Relaxed structures: P42/nmc HfO2(001) on Pca21 ZrO2(100)

2 cells of HfO2(001) on 1 of ZrO2(100), with [1-10] along [010]; the film is strained by +0.9% and +0.5% in the plane and −0.1% along its normal. The learned potential PET-MAD placed the film on the substrate, for up to three pairs of terminations. DFT then relaxed up to 6 Å on each side of the interface, with the rest of the substrate held and the rest of the film rigid, and the same atoms of each slab alone.

The strained slab of P42/nmc HfO2(001) alone (14 Hf and 28 O atoms), relaxed in r2SCAN+rVV10:
42
Lattice="5.0641 0 0 0 5.0854 0 0 0 30.72" pbc="T T F"
O 2.963 1.664 6.612
O 0.432 4.202 6.615
Hf 1.727 0.419 7.523
Hf 4.26 2.959 7.527
O 0.327 1.552 8.426
O 2.863 4.103 8.42
O 2.721 1.411 9.27
O 0.187 3.945 9.274
Hf 1.284 2.511 10.222
Hf 3.817 5.057 10.213
O 0.055 1.232 11.194
O 2.591 3.782 11.191
O 2.575 1.233 11.809
O 0.051 3.766 11.811
Hf 3.81 2.535 12.808
Hf 1.278 5.078 12.808
O 0.015 1.267 13.837
O 2.548 3.81 13.837
O 2.547 1.266 14.353
O 0.015 3.808 14.353
Hf 1.279 2.536 15.382
Hf 3.811 5.078 15.382
O 0.016 1.263 16.41
O 2.548 3.806 16.41
O 2.547 1.262 16.927
O 0.015 3.805 16.927
Hf 3.81 2.535 17.955
Hf 1.278 5.078 17.955
O 0.024 1.275 18.958
O 2.556 3.818 18.958
O 2.554 1.271 19.571
O 0.022 3.813 19.571
Hf 1.27 2.527 20.559
Hf 3.802 5.07 20.559
O 0.023 1.242 21.521
O 2.555 3.785 21.521
O 2.558 1.238 22.27
O 0.025 3.78 22.27
Hf 3.818 2.513 23.19
Hf 1.286 5.056 23.19
O 0.022 1.241 24.122
O 2.554 3.784 24.122
